Relaxed crystal structures

CoSiO4 (I-4), relaxed in HSE06:
{"group": "I-4", "cell": {"a": 5.236, "c": 7.701}, "sites": [["Co", "2a", 0, 0, 0], ["Si", "2c", 0, 0.5, 0.25], ["O", "8g", 0.089, 0.2613, 0.1304]]}

Ca2TcSiO6 (P21/c), relaxed in HSE06:
{"group": "P2_1/n", "cell": {"a": 5.257, "b": 5.282, "c": 7.444, "beta": 90.14}, "sites": [["Ca", "4e", 0.9939, 0.0329, 0.2506], ["Tc", "2c", 0, 0.5, 0], ["Si", "2b", 0.5, 0, 0], ["O", "4e", 0.0653, 0.4882, 0.2641], ["O", "4e", 0.6994, 0.2722, 0.0343], ["O", "4e", 0.2287, 0.2015, 0.9664]]}

Na2AgSiO4 (P4/nmm), relaxed in HSE06:
{"group": "P4/nmm", "origin": 2, "cell": {"a": 6.804, "c": 4.958}, "sites": [["Na", "4e", 0, 0, 0.5], ["Ag", "2c", 0.25, 0.25, 0.12], ["Si", "2a", 0.75, 0.25, 0], ["O", "8i", 0.25, 0.5585, 0.1999]]}

NaSrOsSiO6 (F-43m), relaxed in HSE06:
{"group": "F-43m", "cell": {"a": 7.463}, "sites": [["Os", "4a", 0, 0, 0], ["Si", "4b", 0.5, 0.5, 0.5], ["Na", "4c", 0.25, 0.25, 0.25], ["Sr", "4d", 0.75, 0.75, 0.75], ["O", "24f", 0.2606, 0, 0]]}

NaCaOsSiO6 (P21), relaxed in HSE06:
{"group": "P2_1", "cell": {"a": 5.196, "b": 5.203, "c": 7.386, "beta": 90.08}, "sites": [["Os", "2a", 0.7513, 0.5, 0.7421], ["Si", "2a", 0.2494, 0.0007, 0.7454], ["Ca", "2a", 0.7458, 0.0266, 0.0003], ["Na", "2a", 0.753, 0.9794, 0.4993], ["O", "2a", 0.806, 0.4926, 0.0089], ["O", "2a", 0.6934, 0.5082, 0.4877], ["O", "2a", 0.4571, 0.2691, 0.7833], ["O", "2a", 0.0482, 0.7232, 0.7262], ["O", "2a", 0.9747, 0.2015, 0.7261], ["O", "2a", 0.5195, 0.7899, 0.7833]]}

Na2IrSiO6 (P21/c), relaxed in HSE06:
{"group": "P2_1/n", "cell": {"a": 5.123, "b": 5.137, "c": 7.265, "beta": 90.04}, "sites": [["Na", "4e", 0.9954, 0.0242, 0.2508], ["Ir", "2c", 0, 0.5, 0], ["Si", "2b", 0.5, 0, 0], ["O", "4e", 0.0612, 0.4929, 0.2587], ["O", "4e", 0.7068, 0.2743, 0.0308], ["O", "4e", 0.2258, 0.2087, 0.9684]]}

Na3LaOs2Si2O12 (Pn-3), relaxed in HSE06:
{"group": "Pn-3", "origin": 2, "cell": {"a": 7.392}, "sites": [["La", "2a", 0.25, 0.25, 0.25], ["Na", "6d", 0.25, 0.75, 0.75], ["Os", "4b", 0, 0, 0], ["Si", "4c", 0.5, 0.5, 0.5], ["O", "24h", 0.2608, 0.0324, 0.9774]]}

NaSrRuSiO6 (F-43m), relaxed in HSE06:
{"group": "F-43m", "cell": {"a": 7.435}, "sites": [["Ru", "4a", 0, 0, 0], ["Si", "4b", 0.5, 0.5, 0.5], ["Na", "4c", 0.25, 0.25, 0.25], ["Sr", "4d", 0.75, 0.75, 0.75], ["O", "24f", 0.2595, 0, 0]]}

Na3AcOs2Si2O12 (Pn-3), relaxed in HSE06:
{"group": "Pn-3", "origin": 2, "cell": {"a": 7.435}, "sites": [["Ac", "2a", 0.25, 0.25, 0.25], ["Na", "6d", 0.25, 0.75, 0.75], ["Os", "4b", 0, 0, 0], ["Si", "4c", 0.5, 0.5, 0.5], ["O", "24h", 0.2607, 0.0285, 0.9769]]}

NaOsO3 (R-3), relaxed in HSE06:
{"group": "R-3", "cell": {"a": 5.274, "c": 15.703}, "sites": [["Na", "6c", 0, 0, 0.362], ["Os", "6c", 0, 0, 0.1629], ["O", "18f", 0.3255, 0.0434, 0.2336]]}

Na3LaOs2Si2O12 (C2), relaxed in HSE06:
{"group": "C2", "cell": {"a": 5.034, "b": 8.716, "c": 10.511, "beta": 99.25}, "sites": [["La", "2a", 0, 0.0004, 0], ["Na", "2b", 0, 0.5014, 0.5], ["Na", "2b", 0, 0.85, 0.5], ["Na", "2b", 0, 0.1526, 0.5], ["Os", "4c", 0.0818, 0.3333, 0.245], ["Si", "4c", 0.0821, 0.6674, 0.2463], ["O", "4c", 0.4251, 0.0123, 0.1492], ["O", "4c", 0.8432, 0.1825, 0.1488], ["O", "4c", 0.8796, 0.8066, 0.1488], ["O", "4c", 0.7417, 0.0108, 0.3447], ["O", "4c", 0.3204, 0.1835, 0.3457], ["O", "4c", 0.2888, 0.8071, 0.3462]]}

Na3LaOs2Si2O12 (P21), relaxed in HSE06:
{"group": "P2_1", "cell": {"a": 10.502, "b": 9.433, "c": 5.138, "beta": 96.83}, "sites": [["Os", "2a", 0.5076, 0.3333, 0.264], ["Os", "2a", 0.4887, 0.6604, 0.2322], ["Si", "2a", 0.0283, 0.815, 0.515], ["Si", "2a", 1.0022, 0.1294, 0.9937], ["La", "2a", 0.2083, 0.9027, 0.0705], ["Na", "2a", 0.7704, 0.053, 0.3911], ["Na", "2a", 0.2239, 0.1517, 0.6058], ["Na", "2a", 0.7891, 0.8637, 0.8762], ["O", "2a", 0.4015, 0.0008, 0.8515], ["O", "2a", 0.6041, -0.0082, 0.6637], ["O", "2a", 0.4153, 0.186, 0.4263], ["O", "2a", 0.5887, 0.8028, 0.0745], ["O", "2a", 0.3896, 0.8063, 0.3913], ["O", "2a", 0.6196, 0.1984, 0.1019], ["O", "2a", 0.881, 0.8494, 0.4845], ["O", "2a", 0.1556, 0.1446, 1.0294], ["O", "2a", 0.1416, 0.9307, 0.5328], ["O", "2a", 0.9764, -0.0355, 1.0057], ["O", "2a", 0.0726, 0.7144, 0.7843], ["O", "2a", 0.9302, 0.2053, 0.7232]]}
